Relaxed point defects in Cd2Nb2O7 (Fd-3m)

Each is one defect in a periodic cell, named by the atoms that it adds and removes. Nearby atoms may have rearranged, and its site needn't be the most stable one. Unless it was free, the lattice is the bulk crystal's, which may come from another functional.

O in place of one Cd atom (Cd15Nb16O57, charge -1, atomic moments summing to 0.8 μB), loosely relaxed in r2SCAN:
88
Lattice="0 10.3888 0 -10.3888 0 0 0 0 10.3888" pbc="T T T"
Nb -5.283 0.03 0.038
Nb -2.586 2.465 0.022
Cd -2.583 7.902 0.016
Nb -10.385 5.118 0.137
O -6.668 9.274 0.669
O -1.207 3.823 0.868
O -8.529 1.243 1.129
O -9.838 1.476 1.087
O -5.868 1.518 1.071
O -9.139 8.476 1.134
O -0.658 6.509 1.231
O -3.983 9.621 1.196
O -8.912 4.49 1.266
O -3.826 6.527 1.275
O -6.981 6.633 1.362
O -2.086 1.304 1.451
O -3.789 3.388 1.456
O -6.407 4.062 1.848
O -1.494 9.039 1.874
Nb -0.01 8.032 2.494
Nb -5.206 2.739 2.578
Cd -2.573 5.213 2.562
Cd -5.177 7.665 2.63
Nb -7.839 5.324 2.717
Cd -7.686 10.225 2.679
Nb -2.794 10.343 2.727
Cd -0.38 2.529 2.833
O -4.295 1.039 3.276
O -8.988 6.724 3.314
O -6.811 1.922 3.596
O -9.689 9.379 3.652
O -1.218 7.011 3.792
O -3.426 8.862 3.822
O -8.603 4.062 3.944
O -6.391 5.864 3.912
O -6.453 8.962 3.926
O -1.578 0.731 4.008
O -1.44 3.969 4.015
O -4.523 3.621 4.122
O -9.404 1.491 4.425
O -3.818 6.22 4.449
Nb -7.872 2.504 5.091
Nb -2.541 7.555 5.112
Cd -5.199 10.299 5.227
Nb -0.092 -0.001 5.301
Nb -5.233 5.109 5.35
Cd -0.013 5.148 5.259
Cd -7.797 7.784 5.256
Cd -2.65 2.623 5.355
O -1.281 8.965 5.736
O -6.584 3.827 5.897
O -7.11 1.176 6.245
O -9.045 9.603 6.288
O -3.847 8.396 6.386
O -3.92 1.216 6.513
O -9.138 3.36 6.465
O -1.832 6.361 6.457
O -9.101 6.477 6.498
O -0.814 1.196 6.59
O -5.945 6.416 6.562
O -3.952 4.364 6.651
O -6.462 9.039 6.912
O -1.374 3.771 7.04
Cd -7.792 5.18 7.736
Cd -5.178 2.527 7.792
Nb -10.342 2.661 7.846
Cd -0.007 7.706 7.82
Nb -5.119 7.887 7.76
Nb -7.788 10.335 7.784
Cd -2.592 10.342 7.794
Nb -2.585 5.156 7.91
O -9.126 1.197 8.261
O -3.776 6.563 8.482
O -1.496 8.834 8.828
O -6.467 0.789 8.896
O -8.418 8.916 8.865
O -6.347 4.019 8.966
O -1.086 5.716 9.002
O -4.52 9.236 8.964
O -1.29 1.958 9.136
O -9.504 3.756 9.177
O -6.314 7.094 9.155
O -3.288 4.009 9.304
O -3.905 1.358 9.592
O -8.967 6.355 9.619
Nb -7.787 7.675 10.323
Cd -7.571 2.909 10.353
Cd -5.117 5.28 10.364

O in place of one Nb atom (Cd16Nb15O57, charge +1, atomic moments summing to 1.8 μB), loosely relaxed in r2SCAN:
88
Lattice="0 10.3888 0 -10.3888 0 0 0 0 10.3888" pbc="T T T"
Cd -10.346 0.046 0.074
Nb -2.613 2.596 0.06
Nb -7.794 7.777 0.058
O -1.236 3.986 0.791
O -6.405 9.153 0.793
O -3.854 6.532 1.126
O -5.872 1.335 1.222
O -9.052 4.516 1.217
O -0.611 6.564 1.269
O -3.827 9.775 1.274
O -9.047 1.339 1.353
O -1.78 1.377 1.382
O -9.012 8.608 1.382
O -3.787 3.384 1.481
O -7.006 6.601 1.481
O -6.39 3.998 1.922
O -1.211 9.178 2.017
Nb -5.247 2.494 2.496
Nb -7.896 5.142 2.493
Cd -2.614 5.2 2.507
Cd -5.19 7.774 2.503
Nb -2.615 0.032 2.609
Cd -0.072 2.58 2.599
Nb -10.361 7.776 2.611
Cd -7.808 10.317 2.603
O -3.83 1.455 3.394
O -8.937 6.554 3.394
O -6.488 1.877 3.894
O -8.512 3.895 3.889
O -1.362 3.896 3.903
O -3.854 6.542 3.944
O -6.491 9.026 3.904
O -1.29 0.799 4.001
O -1.18 7.086 3.95
O -9.59 9.094 4.001
O -3.297 9.215 3.955
O -4.652 4.066 4.124
O -6.328 5.738 4.123
O -9.137 1.245 4.519
O -5.909 4.482 4.521
Nb -2.807 7.583 5.032
Nb -7.923 2.466 5.143
Cd -2.635 2.523 5.199
Cd -0.103 5.189 5.204
Cd -7.867 7.755 5.197
Nb -0.184 10.203 5.222
Cd -5.2 10.289 5.206
O -6.352 4.041 5.75
O -1.394 8.992 6.023
O -2.1 6.312 6.328
O -4.076 8.288 6.331
O -3.872 1.099 6.498
O -7.002 1.432 6.541
O -8.959 3.387 6.538
O -9.289 6.514 6.497
O -0.683 1.269 6.578
O -3.886 3.918 6.645
O -6.475 6.506 6.648
O -9.116 9.699 6.578
O -1.173 3.967 7.121
O -6.417 9.22 7.125
Nb -2.787 5.029 7.641
Nb -5.362 7.604 7.645
Nb -7.807 0.019 7.778
Cd -5.202 2.461 7.776
Nb -10.373 2.583 7.781
Cd -7.927 5.186 7.779
Cd -0.122 7.788 7.788
Cd -2.601 10.266 7.791
O -3.974 6.415 8.349
O -8.993 1.395 8.59
O -6.484 3.904 9.024
O -1.342 6.02 9.001
O -4.368 9.047 9.005
O -6.389 0.839 9.083
O -9.549 4.002 9.078
O -1.242 9.145 9.148
O -1.183 2.022 9.204
O -8.367 9.206 9.205
O -3.26 4.022 9.29
O -6.365 7.128 9.293
O -3.816 1.334 9.657
O -9.053 6.573 9.651
Nb -0.141 5.22 10.217
Cd -2.617 7.773 10.228
Nb -5.169 10.248 10.218
Cd -7.811 2.579 10.314
Cd -5.177 5.214 10.328

O in place of one Nb atom (Cd16Nb15O57, charge -1), loosely relaxed in r2SCAN:
88
Lattice="0 10.3888 0 -10.3888 0 0 0 0 10.3888" pbc="T T T"
Cd -5.225 5.181 0.026
Nb -10.355 5.272 0.039
Cd -7.824 2.68 0.106
Cd -2.596 7.838 0.1
Nb -5.18 0.12 0.16
O -1.386 3.929 0.74
O -6.483 9.002 0.726
O -7.162 6.319 1.044
O -4.055 3.21 1.116
O -0.852 6.548 1.16
O -9.145 8.411 1.231
O -9.118 1.277 1.285
O -6.03 1.305 1.34
O -9.153 4.393 1.262
O -3.941 6.481 1.324
O -1.921 1.337 1.396
O -3.95 9.587 1.393
O -1.342 9.11 1.815
O -6.537 3.911 1.962
Nb -2.613 0.052 2.639
Cd -7.754 0.154 2.649
Cd -10.299 2.674 2.577
Cd -2.538 5.224 2.607
Nb -0.056 7.836 2.616
Cd -5.199 7.863 2.633
Nb -5.116 2.81 2.738
Nb -7.735 5.327 2.661
O -9.367 6.327 3.196
O -3.959 1.257 3.335
O -4.137 3.973 3.727
O -6.684 6.39 3.724
O -1.519 7.049 3.749
O -1.21 3.861 3.891
O -8.455 3.956 3.918
O -9.668 9.029 3.878
O -6.496 9.249 3.884
O -1.351 0.56 4.015
O -6.424 1.988 3.978
O -3.411 9.014 3.952
O -9.054 1.321 4.381
O -4.115 6.455 4.69
Nb -10.235 0.123 5.215
Cd -5.203 0.083 5.187
Cd -2.673 2.712 5.194
Cd -10.349 5.17 5.166
Cd -7.745 7.865 5.198
Nb -7.643 2.816 5.282
Nb -2.486 7.924 5.262
O -4.957 5.713 5.424
O -1.091 8.91 5.944
O -6.654 3.98 6.261
O -1.931 6.306 6.302
O -5.678 6.45 6.272
O -9.249 3.175 6.392
O -3.939 4.296 6.444
O -8.965 9.585 6.405
O -7.027 1.271 6.468
O -3.884 1.298 6.503
O -9.06 6.473 6.454
O -0.712 1.084 6.612
O -3.72 8.546 6.653
O -1.407 3.708 7.018
O -6.428 8.994 6.958
Cd -5.182 2.713 7.72
Nb -2.657 5.181 7.706
Nb -7.759 0.049 7.768
Nb -0.031 2.632 7.825
Cd -10.287 7.813 7.8
Cd -2.551 0.065 7.854
Cd -7.774 5.22 7.863
Nb -5.129 7.93 7.909
O -4.024 6.335 8.419
O -9.031 1.268 8.498
O -6.576 7.021 8.9
O -3.35 3.748 8.978
O -1.325 5.72 8.985
O -8.54 9.044 9.012
O -6.392 0.511 9.051
O -9.657 3.863 9.059
O -1.287 9.045 9.09
O -1.25 1.767 9.168
O -6.496 3.85 9.183
O -4.411 8.943 9.27
O -9.163 6.489 9.542
O -3.819 1.136 9.675
Nb -7.774 7.827 10.349
Nb -2.581 2.65 10.369
Cd -0.013 10.37 10.375

O in place of one Nb atom (Cd16Nb15O57, charge -3), loosely relaxed in r2SCAN:
88
Lattice="0 10.3888 0 -10.3888 0 0 0 0 10.3888" pbc="T T T"
Cd -7.7 2.491 0.035
Nb -7.761 7.796 0.018
Cd -10.384 10.387 0.035
Cd -2.546 7.776 0.077
Nb -10.337 5.188 0.183
O -1.508 3.967 0.751
O -6.399 8.935 0.763
O -4.226 3.236 0.89
O -7.195 6.286 1.1
O -3.744 9.541 1.092
O -5.948 1.127 1.166
O -3.939 6.448 1.239
O -9.102 1.295 1.333
O -2.055 1.328 1.314
O -9.007 8.541 1.416
O -9.245 4.493 1.53
O -0.847 6.505 1.512
O -6.647 3.752 1.929
O -1.181 9.177 1.853
Cd -7.698 0.004 2.535
Nb -5.214 2.515 2.511
Cd -2.624 5.108 2.591
Cd -5.104 7.793 2.642
Nb -2.623 10.325 2.648
Cd -10.216 2.664 2.702
Nb -10.356 7.803 2.654
Nb -7.56 5.278 2.769
O -4.188 0.901 3.22
O -8.959 6.621 3.358
O -4.047 3.528 3.52
O -6.245 6.128 3.67
O -3.272 8.809 3.684
O -6.568 1.887 3.842
O -1.437 0.804 3.903
O -1.139 3.924 3.897
O -6.527 9.113 3.898
O -9.678 9.25 3.945
O -8.376 4.122 4.153
O -1.068 7.206 4.181
O -3.49 6.238 4.407
O -9.198 1.532 4.529
Cd -2.619 2.632 5.117
Cd -5.272 0 5.201
Nb -10.318 0.185 5.172
Cd -10.36 5.21 5.215
Cd -7.812 7.728 5.151
Nb -7.518 2.782 5.311
Nb -2.515 7.886 5.341
O -4.258 5.515 5.405
O -1.563 9.421 5.891
O -3.372 4.616 6.071
O -6.18 3.66 6.154
O -4.221 8.401 6.2
O -7.219 1.122 6.365
O -3.936 1.279 6.441
O -6.431 6.417 6.43
O -0.837 1.549 6.467
O -9.233 6.546 6.543
O -8.921 3.377 6.67
O -9.407 9.791 6.671
O -1.926 6.826 6.817
O -6.74 8.98 7.015
O -1.091 4.157 7.143
Nb -5.388 7.478 7.491
Cd -2.532 0.136 7.77
Nb -10.31 2.609 7.802
Cd -7.836 5.185 7.775
Nb -7.78 10.348 7.806
Cd -5.163 2.572 7.866
Nb -2.501 5.216 7.91
Cd -10.371 7.861 7.904
O -4.184 6.229 8.348
O -9.073 1.373 8.611
O -3.338 3.722 8.806
O -4.722 8.939 8.901
O -6.476 0.738 8.994
O -6.687 7.03 9.003
O -1.278 1.898 9.111
O -6.574 3.889 9.133
O -1.34 9.151 9.12
O -9.779 3.935 9.241
O -8.6 9.145 9.186
O -1.52 5.979 9.341
O -3.828 1.15 9.506
O -9.334 6.609 9.764
Nb -5.062 10.231 10.247
Cd -5.266 5.203 10.347
Nb -2.626 2.588 10.38

O in place of one Nb atom (Cd16Nb15O57, charge -5), loosely relaxed in r2SCAN:
88
Lattice="0 10.3888 0 -10.3888 0 0 0 0 10.3888" pbc="T T T"
Cd -0.001 10.386 0.031
Nb -2.554 2.649 0.104
Cd -7.664 2.727 0.123
Cd -5.137 5.251 0.119
Nb -7.74 7.835 0.102
O -1.091 3.977 0.778
O -6.413 9.298 0.779
O -5.744 1.569 0.998
O -8.82 4.646 0.997
O -0.654 6.764 1.003
O -3.628 9.738 1.007
O -9.048 1.34 1.22
O -3.859 6.532 1.321
O -1.776 1.429 1.444
O -3.762 3.372 1.381
O -7.018 6.628 1.382
O -8.963 8.614 1.44
O -1.171 9.22 1.845
O -6.299 4.092 1.954
Cd -7.848 0.01 2.648
Cd -10.379 2.54 2.648
Nb -2.563 0.001 2.674
Nb -5.213 2.64 2.735
Cd -2.766 5.095 2.739
Nb -7.752 5.176 2.735
Cd -5.295 7.622 2.74
Nb 0 7.828 2.671
O -4.133 1.008 3.13
O -9.385 6.256 3.126
O -6.699 1.807 3.628
O -8.585 3.691 3.629
O -1.433 7.04 3.693
O -3.35 8.957 3.697
O -1.293 3.887 3.899
O -6.501 9.098 3.899
O -4.208 3.565 3.956
O -6.828 6.182 3.957
O -9.644 8.921 4.049
O -1.467 0.743 4.052
O -4.015 6.375 4.275
O -9.239 1.15 4.386
Nb -2.844 7.543 5.054
Nb -7.897 2.492 5.226
Cd -0.037 5.178 5.157
Cd -5.208 10.351 5.158
Cd -2.625 2.655 5.294
O -6.498 3.892 5.338
Cd -7.735 7.767 5.296
Nb -0.081 10.307 5.405
O -1.404 8.979 5.779
O -7.089 0.991 6.124
O -9.4 3.299 6.125
O -1.913 6.358 6.304
O -4.026 8.474 6.307
O -3.907 1.219 6.433
O -9.171 6.48 6.432
O -0.81 1.168 6.671
O -6.85 3.539 6.712
O -9.215 9.576 6.666
O -3.987 4.264 6.778
O -6.126 6.402 6.779
O -1.39 3.788 7.024
O -6.594 9.002 7.023
Nb -2.703 5.164 7.716
Nb -5.224 7.685 7.716
Cd -0.083 7.714 7.744
Cd -2.675 10.307 7.747
Nb -7.69 0.005 7.836
Nb -10.384 2.699 7.838
Cd -5.109 2.61 7.874
Cd -7.78 5.281 7.874
O -8.862 1.526 8.134
O -3.694 6.693 8.504
O -6.335 0.866 8.886
O -9.521 4.051 8.887
O -1.073 5.88 8.871
O -4.505 9.312 8.875
O -1.278 9.111 9.046
O -1.013 1.942 9.283
O -6.377 4.013 9.275
O -3.103 4.13 9.338
O -6.257 7.285 9.339
O -8.445 9.375 9.281
O -3.694 1.448 9.52
O -8.94 6.694 9.519
Nb -5.091 0.036 10.38
Nb -10.353 5.3 10.38
Cd -2.568 7.826 10.386

O in place of one Nb atom (Cd16Nb15O57, charge -2, atomic moments summing to 0.9 μB), loosely relaxed in r2SCAN:
88
Lattice="0 10.3888 0 -10.3888 0 0 0 0 10.3888" pbc="T T T"
Cd -10.385 0.017 0.015
Cd -7.685 2.521 0.049
Nb -7.755 7.816 0.001
Cd -2.531 7.796 0.117
Nb -10.306 5.212 0.191
O -1.462 3.972 0.751
O -6.412 8.967 0.766
O -4.2 3.264 0.901
O -7.193 6.329 1.126
O -3.766 9.538 1.122
O -5.939 1.163 1.168
O -9.097 1.305 1.313
O -3.916 6.457 1.292
O -2.079 1.37 1.363
O -9.016 8.549 1.434
O -9.17 4.446 1.46
O -0.826 6.502 1.474
O -6.569 3.796 1.948
O -1.209 9.165 1.864
Cd -7.689 0.044 2.528
Nb -5.157 2.522 2.528
Cd -2.57 5.133 2.596
Cd -5.154 7.846 2.609
Nb -2.608 10.361 2.626
Cd -10.227 2.672 2.671
Nb -10.33 7.811 2.651
Nb -7.539 5.286 2.769
O -4.205 0.876 3.248
O -8.999 6.581 3.364
O -3.962 3.508 3.531
O -6.271 6.177 3.697
O -3.303 8.789 3.695
O -6.545 1.932 3.834
O -1.142 3.913 3.905
O -6.554 9.143 3.901
O -1.463 0.746 3.972
O -9.781 9.152 4.021
O -8.412 4.082 4.081
O -1.196 7.066 4.087
O -9.172 1.469 4.455
O -3.645 6.115 4.53
Cd -5.271 0.006 5.215
Nb -10.306 0.191 5.209
Cd -2.56 2.605 5.152
Cd -10.344 5.212 5.213
Cd -7.779 7.727 5.165
Nb -7.546 2.781 5.285
O -4.407 5.28 5.272
Nb -2.483 7.923 5.265
O -1.525 9.337 5.977
O -3.668 4.535 6.126
O -6.286 3.707 6.189
O -4.172 8.369 6.219
O -7.214 1.138 6.347
O -6.336 6.439 6.433
O -3.924 1.293 6.463
O -0.833 1.487 6.491
O -9.193 6.542 6.541
O -9.007 3.375 6.588
O -1.931 6.73 6.722
O -9.365 9.774 6.671
O -6.702 9.009 7.023
O -1.22 4.077 7.052
Nb -5.353 7.531 7.531
Cd -7.78 5.176 7.73
Cd -2.543 0.117 7.803
Nb -10.324 2.639 7.81
Cd -5.161 2.614 7.848
Nb -7.752 10.382 7.813
Nb -2.471 5.272 7.911
Cd -10.351 7.877 7.877
O -4.163 6.24 8.369
O -9.036 1.427 8.57
O -3.32 3.726 8.803
O -4.683 8.961 8.92
O -6.441 0.766 8.987
O -6.687 7.04 9.008
O -6.561 3.906 9.145
O -9.815 4.02 9.146
O -1.328 9.127 9.124
O -1.236 1.865 9.156
O -8.585 9.191 9.197
O -1.514 5.984 9.329
O -3.795 1.154 9.54
O -9.335 6.649 9.762
Nb -5.056 10.264 10.265
Nb -2.617 2.64 10.351
Cd -5.259 5.217 10.381

O in place of one Nb atom (Cd16Nb15O57, charge -4, atomic moments summing to 0.9 μB), loosely relaxed in r2SCAN:
88
Lattice="0 10.3888 0 -10.3888 0 0 0 0 10.3888" pbc="T T T"
Nb -5.098 0.024 0.002
Nb -10.366 5.292 0.002
Cd -2.579 7.813 0.009
Cd -0.013 10.374 0.037
Nb -2.551 2.635 0.099
Cd -7.683 2.707 0.092
Cd -5.149 5.239 0.078
Nb -7.754 7.838 0.098
O -1.083 3.947 0.786
O -6.442 9.306 0.786
O -5.752 1.576 0.99
O -8.813 4.639 0.99
O -0.681 6.732 1.036
O -3.658 9.711 1.039
O -9.06 1.329 1.237
O -3.878 6.511 1.322
O -1.785 1.393 1.423
O -3.74 3.366 1.401
O -7.024 6.651 1.402
O -8.999 8.604 1.419
O -1.208 9.183 1.836
O -6.29 4.1 1.93
Cd -0.012 2.56 2.608
Cd -7.829 10.377 2.608
Nb -5.196 2.648 2.717
Cd -2.76 5.101 2.736
Nb -7.742 5.194 2.718
Cd -5.289 7.629 2.737
Nb -0.016 7.819 2.676
Nb -2.571 10.374 2.678
O -4.118 1.02 3.147
O -9.371 6.272 3.145
O -6.687 1.809 3.616
O -8.582 3.704 3.617
O -1.436 7.036 3.723
O -3.354 8.955 3.726
O -1.287 3.882 3.9
O -6.507 9.102 3.9
O -1.426 0.724 4.03
O -4.228 3.554 3.988
O -6.837 6.162 3.989
O -9.664 8.964 4.028
O -4.035 6.354 4.289
O -9.21 1.179 4.434
Nb -7.93 2.459 5.144
Nb -2.87 7.517 5.063
Cd -0.036 5.184 5.167
Cd -5.203 10.351 5.168
Cd -2.607 2.646 5.295
O -6.378 4.011 5.274
Cd -7.744 7.783 5.295
Nb -0.121 10.268 5.417
O -1.418 8.967 5.853
O -7.043 1.09 6.171
O -9.3 3.345 6.172
O -1.91 6.357 6.318
O -4.027 8.476 6.32
O -3.9 1.224 6.45
O -9.165 6.489 6.449
O -6.736 3.653 6.505
O -0.792 1.201 6.639
O -9.182 9.595 6.635
O -3.988 4.238 6.786
O -6.152 6.401 6.787
O -1.362 3.806 7.007
O -6.578 9.029 7.007
Nb -2.707 5.15 7.717
Nb -5.238 7.681 7.717
Nb -7.684 0.012 7.842
Nb -10.377 2.704 7.844
Cd -0.096 7.708 7.756
Cd -2.681 10.294 7.757
Cd -5.07 2.585 7.911
Cd -7.805 5.318 7.911
O -8.876 1.512 8.17
O -3.702 6.685 8.498
O -6.335 0.877 8.9
O -9.511 4.052 8.901
O -1.087 5.868 8.885
O -4.519 9.3 8.889
O -1.287 9.102 9.055
O -6.401 3.988 9.193
O -1.023 1.943 9.268
O -3.132 4.116 9.34
O -6.272 7.255 9.34
O -8.445 9.364 9.265
O -3.696 1.426 9.53
O -8.963 6.692 9.529

Cd in place of one O atom (Cd17Nb16O55, charge +2), loosely relaxed in r2SCAN:
88
Lattice="0 10.3888 0 -10.3888 0 0 0 0 10.3888" pbc="T T T"
Nb -5.169 0.046 0.029
Cd -2.636 7.698 0.015
Nb -7.875 7.802 0.007
Cd -0.628 10.212 0.029
Nb -2.607 2.636 0.14
Nb -10.341 5.174 0.082
Cd -8.47 0.657 0.507
O -6.777 9.465 0.537
O -1.071 3.808 0.862
O -5.894 1.654 0.959
O -9.341 8.656 1.017
O -0.729 6.559 1.111
O -8.842 4.624 1.165
O -3.879 6.481 1.359
O -7.047 6.838 1.434
O -4.139 9.661 1.399
O -1.795 1.285 1.512
O -3.709 3.32 1.541
O -6.316 4.207 1.835
O -1.602 9.02 1.789
Nb -5.32 2.645 2.609
Nb -0.103 7.881 2.559
Nb -2.706 0.012 2.749
Cd -2.666 5.195 2.702
Nb -7.73 5.351 2.707
Cd -5.153 7.764 2.658
Cd -0.211 2.603 2.756
Cd -7.851 10.344 3.148
O -9.081 6.688 3.176
O -4.213 1.147 3.261
O -6.84 1.989 3.585
O -9.859 9.319 3.623
O -8.635 4.059 3.83
O -1.34 7.001 3.755
O -3.376 8.965 3.929
O -1.421 3.934 4.022
O -6.493 5.981 4.015
O -6.417 9.006 3.997
O -4.597 3.746 4.056
O -1.628 0.704 4.167
O -9.377 1.433 4.322
O -3.886 6.357 4.502
Nb -7.942 2.68 5.193
Cd -0.014 5.184 5.193
Nb -2.574 7.713 5.211
Nb -0.038 0.022 5.323
Cd -2.629 2.596 5.32
Nb -5.155 5.139 5.333
Cd -7.665 7.716 5.317
Cd -5.135 10.316 5.254
O -1.108 8.84 5.815
O -6.67 3.942 5.892
O -7.117 1.249 6.171
O -8.893 9.662 6.175
O -9.303 3.265 6.393
O -1.848 6.254 6.364
O -3.928 1.27 6.511
O -9.093 6.469 6.451
O -5.912 6.444 6.615
O -3.726 8.444 6.564
O -0.761 1.043 6.736
O -3.991 4.367 6.665
O -6.316 9.054 6.954
O -1.451 3.594 7.168
Nb -7.613 10.334 7.67
Cd -5.156 2.592 7.803
Nb -2.469 5.116 7.809
Cd -7.789 5.262 7.765
Cd -10.326 7.733 7.803
Cd -2.691 10.334 7.775
Nb -5.106 7.743 7.892
Nb -10.339 2.515 7.984
O -8.961 1.238 8.392
O -3.753 6.489 8.55
O -6.317 0.798 8.799
O -8.448 9.035 8.823
O -6.294 4.119 8.942
O -1.073 5.792 8.932
O -1.453 8.897 8.935
O -9.509 3.869 9.061
O -4.445 9.163 9.088
O -6.359 7.177 9.229
O -3.21 3.981 9.316
O -1.122 1.827 9.357
O -8.979 6.474 9.568
O -3.72 1.288 9.714
Cd -7.547 3.149 10.382
Cd -5.087 5.3 10.374

Cd in place of one O atom (Cd17Nb16O55, charge +4), loosely relaxed in r2SCAN:
88
Lattice="0 10.3888 0 -10.3888 0 0 0 0 10.3888" pbc="T T T"
Cd -0.202 0.043 0.08
Nb -2.554 2.707 0.122
Nb -7.701 7.807 0.077
Cd -7.625 0.851 0.558
O -1.248 4.111 0.809
O -6.23 9.326 0.877
O -3.449 9.573 0.964
O -8.937 4.51 1.086
O -6.878 6.426 1.335
O -3.759 6.57 1.287
O -0.478 6.676 1.256
O -6.647 2.894 1.401
O -1.822 1.502 1.525
O -3.86 3.554 1.533
O -8.745 8.471 1.626
O -9.35 0.968 1.696
O -1.053 9.274 2.025
Nb -7.871 5.137 2.522
Nb -2.701 0.048 2.562
Cd -2.511 5.237 2.614
Cd -5.134 7.802 2.561
O -4.325 1.068 2.701
Cd -0.061 2.585 2.715
Nb -5.226 2.811 2.65
Nb -10.318 7.926 2.658
Cd -7.889 10.225 3.128
O -6.069 4.729 3.278
O -8.85 6.418 3.441
O -8.58 3.695 3.7
O -3.332 8.997 3.71
O -1.269 7.009 3.818
O -6.505 1.74 3.95
O -1.273 3.93 3.964
O -1.559 0.705 4.115
O -6.405 8.943 4.055
O -9.632 8.956 4.23
O -4.25 3.429 4.297
O -4.019 6.379 4.336
O -9.179 1.196 4.607
Nb -7.808 2.585 5.13
Nb -5.115 4.986 5.111
Nb -2.619 7.719 5.087
Cd -5.19 0.015 5.24
Cd -0.022 5.213 5.192
Nb -0.16 0.004 5.278
Cd -7.838 7.783 5.269
Cd -2.464 2.582 5.354
O -6.72 4.044 5.813
O -1.393 8.971 5.954
O -4.028 8.478 6.241
O -2.019 6.354 6.339
O -6.011 6.494 6.272
O -9.24 3.265 6.394
O -3.885 1.256 6.543
O -9.193 6.536 6.485
O -7.102 1.405 6.609
O -4.062 4.454 6.635
O -0.759 1.227 6.698
O -9.254 9.751 6.802
O -1.398 3.819 7.168
O -6.556 9.124 7.156
Cd -7.767 5.316 7.56
Nb -5.213 7.681 7.563
Cd -2.511 10.337 7.694
Nb -7.808 0.038 7.809
Nb -10.314 2.618 7.848
Cd -5.179 2.56 7.796
Nb -2.624 5.16 7.777
Cd -0.014 7.832 7.791
O -3.888 6.596 8.456
O -4.268 9.212 8.729
O -8.939 1.544 8.753
O -6.22 4.287 8.769
O -9.651 4.17 8.921
O -1.28 6.062 9.009
O -1.242 9.12 9.081
O -6.316 0.845 9.181
O -6.326 7.348 9.171
O -1.264 1.993 9.277
O -3.284 4.039 9.259
O -8.334 9.4 9.461
O -8.992 6.692 9.681
Cd -7.743 3.365 9.902
O -3.97 1.489 10.037
Nb -4.891 10.179 10.142
Nb -0.068 5.336 10.323
Cd -5.027 5.395 10.317
Cd -2.489 7.743 10.311

Cd in place of one O atom (Cd17Nb16O55, charge +3, atomic moments summing to 0.6 μB), loosely relaxed in r2SCAN:
88
Lattice="0 10.3888 0 -10.3888 0 0 0 0 10.3888" pbc="T T T"
Nb -5.143 0.04 0.003
Cd -2.621 7.681 0.011
Nb -7.879 7.805 0.007
Cd -0.675 10.198 0.036
Nb -10.327 5.167 0.088
Nb -2.596 2.66 0.16
Cd -8.377 0.568 0.285
O -6.742 9.448 0.589
O -6.018 1.641 0.945
O -1.101 3.859 0.915
O -9.323 8.798 0.999
O -0.658 6.615 1.074
O -8.84 4.545 1.171
O -3.867 6.487 1.364
O -7.041 6.814 1.411
O -4.109 9.678 1.383
O -1.742 1.289 1.542
O -3.722 3.277 1.567
O -6.301 4.214 1.828
O -1.609 9.018 1.801
Nb -5.357 2.622 2.59
Cd -5.157 7.779 2.632
Nb -0.114 7.899 2.561
Cd -2.693 5.196 2.713
Nb -7.729 5.349 2.695
Nb -2.713 0.023 2.756
Cd -0.283 2.648 2.828
O -9.066 6.705 3.103
Cd -7.839 10.317 3.112
O -4.243 1.129 3.243
O -6.887 1.966 3.569
O -9.826 9.319 3.626
O -1.316 7.005 3.758
O -8.664 4.094 3.853
O -3.366 8.962 3.924
O -6.497 5.972 4.009
O -6.408 8.995 3.993
O -4.668 3.711 4.066
O -1.476 3.973 4.079
O -1.661 0.72 4.203
O -9.4 1.439 4.281
O -3.876 6.339 4.506
Nb -7.954 2.697 5.177
Cd -0.02 5.206 5.2
Nb -2.575 7.707 5.212
Cd -5.121 10.304 5.24
Nb -0.045 0.033 5.304
Cd -2.661 2.607 5.349
Nb -5.161 5.129 5.324
Cd -7.671 7.714 5.296
O -1.115 8.852 5.792
O -6.706 3.962 5.897
O -7.129 1.271 6.178
O -8.899 9.676 6.172
O -9.323 3.201 6.402
O -1.84 6.262 6.383
O -9.092 6.481 6.445
O -3.932 1.253 6.523
O -5.914 6.446 6.613
O -3.729 8.441 6.561
O -3.985 4.361 6.66
O -0.71 1.014 6.781
O -6.307 9.056 6.947
O -1.453 3.563 7.222
Nb -7.591 10.318 7.615
Cd -5.159 2.586 7.799
Nb -2.46 5.102 7.808
Cd -7.79 5.27 7.752
Cd -10.322 7.739 7.794
Cd -2.678 10.313 7.75
Nb -5.093 7.713 7.888
Nb -10.324 2.486 8.009
O -8.932 1.223 8.536
O -3.751 6.482 8.564
O -6.318 0.782 8.795
O -8.417 9.035 8.817
O -6.263 4.149 8.91
O -1.067 5.765 8.944
O -1.455 8.883 8.922
O -9.497 3.873 9.059
O -4.448 9.168 9.076
O -6.364 7.217 9.23
O -3.205 3.994 9.345
O -1.113 1.825 9.401
O -8.968 6.47 9.587
O -3.738 1.32 9.754
Cd -7.502 3.191 10.349
Cd -5.081 5.316 10.379
